Relaxed structures from a DFT study of Sr in place of Hf at the 180° domain wall on (100) in polar orthorhombic (Pca21) Hf0.5Zr0.5O2

They can include metastable forms and reference structures, such as a clean host or a free molecule. Learned potentials proposed many of the starting structures, and made any amorphous part.

The defect with the wall at one place (Hf31O128SrZr32, charge -2), relaxed in r2SCAN+rVV10:
192
Lattice="5.0629 5.039 0 -5.0629 5.039 0 -0.0854 -0.0874 41.9046" pbc="T T T"
Hf -4.941 4.947 0.156
Hf 0.122 4.947 0.156
O -2.81 5.787 0.592
O 2.253 5.787 0.592
O -1.225 3.43 1.262
O -1.225 8.469 1.262
O 1.291 3.605 1.367
O 1.291 8.644 1.367
O -0.465 0.802 1.924
O -0.465 5.841 1.924
Zr -2.416 4.91 2.439
Zr 2.647 4.91 2.438
Hf 0.069 2.576 2.767
Hf 0.069 7.615 2.767
O -3.101 6.661 3.218
O 1.962 6.661 3.218
O -1.171 3.946 3.85
O 3.892 3.946 3.85
O -3.723 3.934 3.98
O 1.34 3.934 3.98
O -0.596 1.572 4.501
O -0.596 6.61 4.501
Zr -2.461 2.558 5.048
Zr -2.461 7.597 5.048
Hf 0.069 4.898 5.384
Hf 0.069 9.937 5.384
O -3.149 5.87 5.854
O 1.914 5.87 5.854
O -1.191 3.525 6.441
O -1.191 8.564 6.44
O 1.324 3.53 6.592
O 1.324 8.569 6.592
O -0.618 0.857 7.108
O -0.618 5.895 7.108
Zr -2.474 4.903 7.672
Zr 2.589 4.903 7.672
Hf 0.052 2.561 8.002
Hf 0.052 7.6 8.002
O -3.17 6.626 8.47
O 1.893 6.626 8.47
O -1.206 3.929 9.048
O 3.857 3.929 9.047
O -3.753 3.926 9.203
O 1.31 3.926 9.203
O -0.635 1.556 9.714
O -0.635 6.595 9.714
Zr -2.491 2.549 10.294
Zr -2.491 7.588 10.294
Hf 0.039 4.893 10.623
Hf 0.039 9.932 10.623
O -3.183 5.862 11.081
O 1.879 5.863 11.081
O -1.219 3.519 11.659
O -1.219 8.558 11.656
O 1.295 3.524 11.815
O 1.295 8.562 11.814
O -0.651 0.855 12.321
O -0.65 5.893 12.323
Zr -2.504 4.893 12.918
Zr 2.56 4.894 12.917
Hf 0.026 2.551 13.245
Hf 0.027 7.589 13.245
O -3.196 6.62 13.688
O 1.868 6.619 13.691
O -1.232 3.921 14.274
O 3.831 3.92 14.265
O -3.78 3.917 14.424
O 1.282 3.917 14.428
O -0.66 1.543 14.931
O -0.659 6.58 14.935
Zr -2.516 2.543 15.541
Zr 2.547 2.542 15.538
Hf 0.016 4.885 15.871
Hf 0.018 9.925 15.867
O -3.197 5.847 16.297
O 1.858 5.853 16.301
O -1.243 3.511 16.894
O -1.241 8.551 16.867
O 1.268 3.514 17.04
O 1.271 8.543 17.031
O -0.664 0.861 17.544
O -0.666 5.883 17.56
Zr -2.528 4.886 18.159
Zr 2.545 4.878 18.155
Hf 0.009 2.548 18.506
Hf 0.014 7.567 18.499
O -3.204 6.627 18.902
O 1.859 6.6 18.933
O 3.826 3.909 19.449
O -1.255 3.926 19.526
O -3.799 3.934 19.602
O 1.273 3.929 19.659
O -0.67 1.54 20.181
O -0.612 6.609 20.239
Zr -2.571 2.541 20.783
Zr 2.544 2.587 20.772
Hf -4.988 4.917 21.092
Hf -0.021 4.825 21.168
O -3.124 5.888 21.504
O 1.797 5.896 21.687
O 3.72 3.712 22.02
O 1.335 8.634 22.143
O -1.267 3.332 22.152
O 1.231 3.46 22.289
O -0.324 0.723 22.945
O -0.7 5.554 22.868
Zr -2.573 4.905 23.387
Zr 2.617 4.885 23.42
Sr 0.011 7.53 23.674
Hf -0.041 2.569 23.759
O -2.795 6.793 24.126
O 2.705 6.737 24.202
O 1.175 4.136 24.834
O -1.309 3.912 24.923
O 3.669 3.95 25.04
O -3.79 4.214 25.011
O 0.237 1.739 25.653
O 0.513 6.682 25.793
Zr -2.672 2.599 26.029
Zr 2.332 2.607 25.998
Hf -0.11 4.932 26.363
Hf -0.121 9.952 26.375
O -2.018 5.904 26.831
O 3.031 5.895 26.939
O 1.143 3.552 27.471
O 1.147 8.581 27.547
O -1.38 3.571 27.627
O -1.377 8.593 27.64
O 0.558 0.882 28.179
O 0.488 5.849 28.269
Zr -2.648 4.943 28.628
Zr 2.408 4.94 28.642
Hf -0.12 2.6 28.976
Hf -0.112 7.631 28.979
O -1.984 6.666 29.528
O 3.103 6.661 29.544
O 1.142 3.939 30.105
O -3.913 3.969 30.112
O -1.375 3.976 30.245
O 3.688 3.968 30.254
O 0.545 1.6 30.794
O 0.556 6.65 30.814
Zr -2.642 2.586 31.263
Zr 2.416 2.577 31.259
Hf -0.105 4.92 31.598
Hf -0.106 9.956 31.602
O -1.958 5.892 32.153
O 3.103 5.896 32.158
O 1.146 3.558 32.715
O 1.147 8.596 32.723
O -1.37 3.541 32.86
O -1.372 8.578 32.863
O 0.564 0.876 33.408
O 0.558 5.909 33.413
Zr -2.637 4.929 33.883
Zr 2.424 4.93 33.882
Hf -0.105 2.591 34.223
Hf -0.106 7.63 34.224
O -1.955 6.653 34.767
O 3.11 6.653 34.767
O -3.914 3.949 35.33
O 1.149 3.947 35.328
O -1.368 3.967 35.469
O 3.695 3.967 35.47
O 0.56 1.592 36.026
O 0.561 6.631 36.027
Zr -2.638 2.575 36.503
Zr 2.424 2.575 36.504
Hf -0.102 4.912 36.846
Hf -0.102 9.95 36.847
O -1.958 5.88 37.373
O 3.104 5.88 37.374
O 1.15 3.553 37.942
O 1.15 8.592 37.943
O -1.371 3.523 38.058
O -1.371 8.562 38.059
O 0.528 0.843 38.664
O 0.528 5.881 38.664
Zr -2.618 4.911 39.12
Zr 2.445 4.911 39.12
Hf -0.134 2.582 39.457
Hf -0.134 7.62 39.457
O -2.091 6.714 39.943
O 2.972 6.714 39.943
O -3.842 3.861 40.554
O 1.221 3.861 40.554
O -1.299 4.072 40.651
O 3.763 4.072 40.651
O 0.207 1.673 41.291
O 0.207 6.712 41.291
Zr -2.638 2.529 41.736
Zr 2.425 2.529 41.736

The defect with the wall at one place (Hf31O128SrZr32, charge -2), relaxed in r2SCAN+rVV10:
192
Lattice="5.0629 5.039 0 -5.0629 5.039 0 -0.0854 -0.0874 41.9046" pbc="T T T"
Hf -4.947 4.939 0.154
Hf 0.116 4.939 0.154
O -2.814 5.782 0.59
O 2.249 5.782 0.59
O -1.228 3.425 1.26
O -1.228 8.464 1.26
O 1.288 3.599 1.365
O 1.289 8.638 1.365
O -0.467 0.796 1.923
O -0.467 5.836 1.923
Zr -2.417 4.905 2.438
Zr 2.646 4.905 2.437
Hf 0.069 2.57 2.766
Hf 0.069 7.609 2.766
O -3.101 6.656 3.218
O 1.962 6.656 3.218
O -1.169 3.942 3.848
O 3.894 3.942 3.848
O -3.721 3.929 3.979
O 1.342 3.929 3.979
O -0.594 1.567 4.501
O -0.594 6.606 4.501
Zr -2.457 2.555 5.048
Zr -2.457 7.594 5.048
Hf 0.074 4.894 5.384
Hf 0.074 9.933 5.384
O -3.144 5.866 5.855
O 1.919 5.866 5.855
O -1.185 3.522 6.44
O -1.185 8.56 6.44
O 1.331 3.527 6.593
O 1.331 8.566 6.593
O -0.61 0.854 7.108
O -0.61 5.893 7.109
Zr -2.465 4.9 7.673
Zr 2.598 4.9 7.673
Hf 0.062 2.558 8.004
Hf 0.062 7.597 8.004
O -3.159 6.623 8.472
O 1.904 6.623 8.472
O -1.194 3.927 9.048
O 3.869 3.927 9.047
O -3.741 3.923 9.205
O 1.322 3.923 9.206
O -0.622 1.554 9.716
O -0.622 6.592 9.716
Zr -2.476 2.548 10.297
Zr -2.476 7.587 10.297
Hf 0.055 4.892 10.626
Hf 0.055 9.931 10.625
O -3.167 5.862 11.084
O 1.895 5.863 11.084
O -1.201 3.518 11.66
O -1.201 8.557 11.657
O 1.313 3.524 11.819
O 1.313 8.562 11.818
O -0.632 0.856 12.325
O -0.631 5.893 12.326
Zr -2.483 4.893 12.921
Zr 2.58 4.894 12.921
Hf 0.048 2.55 13.249
Hf 0.049 7.588 13.248
O -3.174 6.619 13.694
O 1.889 6.619 13.696
O -1.208 3.922 14.277
O 3.856 3.921 14.267
O -3.755 3.916 14.43
O 1.307 3.916 14.434
O -0.637 1.543 14.935
O -0.636 6.58 14.937
Zr -2.489 2.545 15.547
Zr -2.489 7.583 15.544
Hf 0.043 4.887 15.876
Hf 0.045 9.928 15.871
O -3.173 5.852 16.306
O 1.883 5.857 16.308
O -1.212 3.512 16.899
O -1.211 8.554 16.87
O 1.302 8.551 17.04
O 1.3 3.519 17.052
O -0.639 0.865 17.545
O -0.642 5.89 17.556
Zr -2.495 4.887 18.169
Zr 2.577 4.885 18.165
Hf 0.041 2.546 18.511
Hf 0.045 7.573 18.5
O -3.183 6.616 18.917
O 1.883 6.605 18.939
O -1.215 3.931 19.534
O 3.862 3.916 19.453
O -3.765 3.934 19.629
O 1.313 3.913 19.677
O -0.66 1.533 20.173
O -0.615 6.589 20.204
Zr -2.521 2.546 20.799
Zr 2.591 2.577 20.786
Hf -4.981 4.92 21.107
Hf 0.03 4.839 21.165
O -3.2 5.952 21.566
O 1.815 5.912 21.656
O -1.279 8.706 22.029
O -1.19 3.331 22.174
O -3.674 3.628 22.172
O 1.3 3.53 22.346
O -0.783 5.662 22.767
O -0.461 0.774 22.936
Zr -2.523 4.877 23.4
Zr 2.666 4.882 23.446
Sr 0.072 7.51 23.715
Hf 0.059 2.558 23.778
O -3.062 6.69 24.23
O 2.315 6.667 24.259
O -1.185 3.945 24.847
O 1.294 3.999 24.941
O -3.679 4.029 25.049
O 3.792 4.053 24.994
O -0.385 1.686 25.681
O -0.594 6.623 25.866
Zr -2.443 2.587 26.024
Zr -2.484 7.599 26.046
Hf -4.989 4.883 26.376
Hf 0.102 4.88 26.399
O 2.211 5.768 26.813
O -2.934 5.776 26.856
O 1.222 3.335 27.579
O -1.303 3.683 27.558
O 1.212 8.374 27.575
O -1.317 8.686 27.598
O 0.127 0.72 28.323
O 0.253 5.731 28.353
Zr -2.732 4.899 28.653
Zr 2.373 4.912 28.658
Hf -0.142 2.576 28.99
Hf -0.136 7.588 28.972
O -2.106 6.68 29.46
O 2.936 6.718 29.461
O -3.937 3.972 30.13
O 1.143 3.969 30.138
O -1.387 3.937 30.245
O 3.677 3.927 30.254
O 0.489 1.62 30.812
O 0.481 6.667 30.831
Zr -2.679 2.574 31.261
Zr 2.392 2.569 31.256
Hf -0.129 4.905 31.594
Hf 4.929 4.904 31.597
O -2.001 5.87 32.128
O 3.061 5.873 32.124
O 1.127 3.54 32.722
O 1.125 8.584 32.723
O -1.391 3.532 32.859
O -1.392 8.571 32.862
O 0.531 0.858 33.408
O 0.532 5.894 33.411
Zr -2.66 4.919 33.878
Zr 2.402 4.918 33.878
Hf -0.123 2.582 34.219
Hf -0.124 7.62 34.221
O -1.977 6.645 34.756
O 3.085 6.645 34.754
O -3.929 3.94 35.326
O 1.134 3.941 35.327
O -1.384 3.957 35.466
O 3.679 3.957 35.468
O 0.543 1.585 36.023
O 0.542 6.624 36.024
Zr -2.653 2.566 36.499
Zr 2.41 2.566 36.5
Hf -0.116 4.902 36.843
Hf -0.116 9.941 36.843
O -1.972 5.871 37.368
O 3.09 5.872 37.367
O 1.139 3.544 37.94
O 1.139 8.583 37.939
O -1.382 3.514 38.055
O -1.382 8.553 38.056
O 0.516 0.833 38.66
O 0.516 5.872 38.66
Zr -2.628 4.903 39.117
Zr 2.435 4.904 39.117
Hf -0.143 2.574 39.454
Hf -0.143 7.612 39.454
O -2.1 6.706 39.939
O 2.963 6.706 39.939
O -3.849 3.853 40.552
O 1.214 3.853 40.552
O -1.307 4.065 40.648
O 3.756 4.065 40.648
O 0.198 1.665 41.288
O 0.198 6.704 41.288
Zr -2.642 2.523 41.734
Zr 2.421 2.523 41.734

The defect with the wall at one place (Hf31O128SrZr32, charge -2), relaxed in r2SCAN+rVV10:
192
Lattice="5.0629 5.039 0 -5.0629 5.039 0 -0.0854 -0.0874 41.9046" pbc="T T T"
Hf -4.949 4.942 0.154
Hf 0.114 4.942 0.154
O -2.815 5.786 0.591
O 2.248 5.786 0.591
O -1.228 3.429 1.26
O -1.228 8.468 1.26
O 1.288 3.603 1.366
O 1.288 8.642 1.366
O -0.467 0.801 1.925
O -0.467 5.84 1.924
Zr -2.417 4.91 2.438
Zr 2.646 4.91 2.438
Hf 0.07 2.575 2.766
Hf 0.07 7.613 2.766
O -3.099 6.661 3.219
O 1.964 6.661 3.219
O -1.167 3.947 3.849
O 3.896 3.947 3.849
O -3.719 3.934 3.979
O 1.343 3.934 3.979
O -0.592 1.573 4.502
O -0.592 6.612 4.502
Zr -2.455 2.561 5.048
Zr -2.455 7.6 5.048
Hf 0.077 4.9 5.385
Hf 0.077 9.939 5.385
O -3.14 5.872 5.856
O 1.922 5.872 5.856
O -1.181 3.528 6.441
O -1.181 8.567 6.44
O 1.334 3.534 6.594
O 1.334 8.573 6.593
O -0.606 0.861 7.11
O -0.606 5.899 7.11
Zr -2.461 4.907 7.673
Zr 2.602 4.907 7.673
Hf 0.067 2.564 8.004
Hf 0.067 7.603 8.004
O -3.154 6.631 8.472
O 1.909 6.631 8.473
O -1.189 3.935 9.049
O 3.874 3.935 9.048
O -3.736 3.93 9.206
O 1.327 3.93 9.206
O -0.617 1.561 9.717
O -0.617 6.6 9.717
Zr -2.471 2.556 10.297
Zr -2.471 7.595 10.297
Hf 0.06 4.9 10.626
Hf 0.06 9.939 10.626
O -3.162 5.87 11.085
O 1.9 5.871 11.085
O -1.195 3.527 11.661
O -1.195 8.566 11.658
O 1.319 3.533 11.819
O 1.319 8.571 11.818
O -0.626 0.864 12.325
O -0.625 5.901 12.326
Zr -2.477 4.902 12.922
Zr 2.587 4.902 12.921
Hf 0.055 2.559 13.249
Hf 0.055 7.596 13.249
O -3.168 6.628 13.694
O 1.895 6.627 13.697
O -1.201 3.932 14.277
O 3.862 3.93 14.267
O -3.749 3.925 14.43
O 1.314 3.925 14.435
O -0.631 1.552 14.935
O -0.631 6.589 14.937
Zr -2.482 2.555 15.547
Zr -2.482 7.593 15.545
Hf 0.05 4.897 15.877
Hf 0.052 9.938 15.871
O -3.168 5.863 16.307
O 1.889 5.868 16.309
O -1.205 3.521 16.898
O -1.204 8.564 16.87
O 1.31 8.562 17.041
O 1.307 3.53 17.054
O -0.634 0.876 17.544
O -0.637 5.901 17.554
Zr -2.488 4.897 18.169
Zr 2.584 4.896 18.166
Hf 0.048 2.555 18.512
Hf 0.052 7.582 18.5
O -3.18 6.624 18.919
O 1.886 6.613 18.943
O -1.208 3.941 19.533
O 3.869 3.926 19.452
O -3.758 3.943 19.633
O 1.321 3.921 19.682
O -0.661 1.541 20.169
O -0.614 6.595 20.197
Zr -2.513 2.559 20.8
Zr 2.599 2.585 20.788
Hf -4.979 4.931 21.107
Hf 0.037 4.851 21.165
O -3.214 5.975 21.575
O 1.814 5.931 21.665
O -1.27 8.71 22.029
O -1.177 3.346 22.169
O -3.659 3.649 22.179
O 1.308 3.548 22.355
O -0.794 5.696 22.75
O -0.483 0.787 22.924
Zr -2.509 4.893 23.407
Zr 2.666 4.889 23.448
Sr 0.087 7.531 23.715
Hf 0.065 2.557 23.778
O -3.089 6.679 24.248
O 2.289 6.644 24.296
O -1.174 3.944 24.827
O 1.303 3.985 24.966
O 3.803 4.084 25.006
O -3.652 4.025 25.09
O -0.429 1.667 25.654
O -0.698 6.564 25.76
Zr -2.422 2.585 26.043
Zr -2.469 7.616 26.049
Hf -4.983 4.893 26.406
Hf 0.069 4.887 26.399
O 1.929 5.874 26.913
O -3.132 5.893 26.98
O -1.204 3.571 27.514
O 1.313 3.515 27.622
O -1.211 8.588 27.562
O 1.31 8.551 27.636
O -0.54 0.829 28.29
O -0.488 5.822 28.357
Zr -2.481 4.938 28.669
Zr 2.571 4.933 28.657
Hf 0.084 2.594 29
Hf 0.074 7.63 29
O 2.193 6.783 29.441
O -2.864 6.791 29.452
O -1.302 3.812 30.192
O 3.756 3.834 30.201
O -3.846 4.162 30.197
O 1.217 4.157 30.195
O 0.19 1.726 30.92
O 0.196 6.777 30.94
Zr -2.711 2.588 31.28
Zr 2.359 2.597 31.286
Hf -0.142 4.923 31.603
Hf 4.922 4.92 31.607
O -2.116 5.83 32.069
O 2.945 5.831 32.076
O 1.126 3.516 32.747
O 1.128 8.555 32.751
O -1.391 3.556 32.861
O -1.391 8.596 32.866
O 0.486 0.832 33.431
O 0.481 5.865 33.435
Zr -2.677 4.916 33.88
Zr 2.384 4.918 33.883
Hf -0.137 2.583 34.221
Hf -0.136 7.62 34.222
O -2.005 6.655 34.736
O 3.058 6.655 34.737
O -3.938 3.944 35.336
O 1.124 3.942 35.335
O -1.394 3.955 35.47
O 3.669 3.954 35.471
O 0.525 1.59 36.028
O 0.526 6.628 36.029
Zr -2.664 2.568 36.5
Zr 2.398 2.566 36.5
Hf -0.124 4.901 36.845
Hf -0.124 9.94 36.844
O -1.984 5.87 37.362
O 3.078 5.871 37.362
O 1.133 3.544 37.943
O 1.133 8.583 37.943
O -1.389 3.515 38.057
O -1.389 8.554 38.057
O 0.507 0.833 38.662
O 0.507 5.872 38.662
Zr -2.634 4.905 39.117
Zr 2.429 4.905 39.117
Hf -0.148 2.575 39.455
Hf -0.148 7.614 39.455
O -2.106 6.708 39.939
O 2.957 6.708 39.939
O -3.853 3.856 40.553
O 1.21 3.856 40.553
O -1.31 4.067 40.649
O 3.753 4.067 40.649
O 0.193 1.668 41.29
O 0.193 6.707 41.289
Zr -2.643 2.527 41.735
Zr 2.42 2.527 41.735
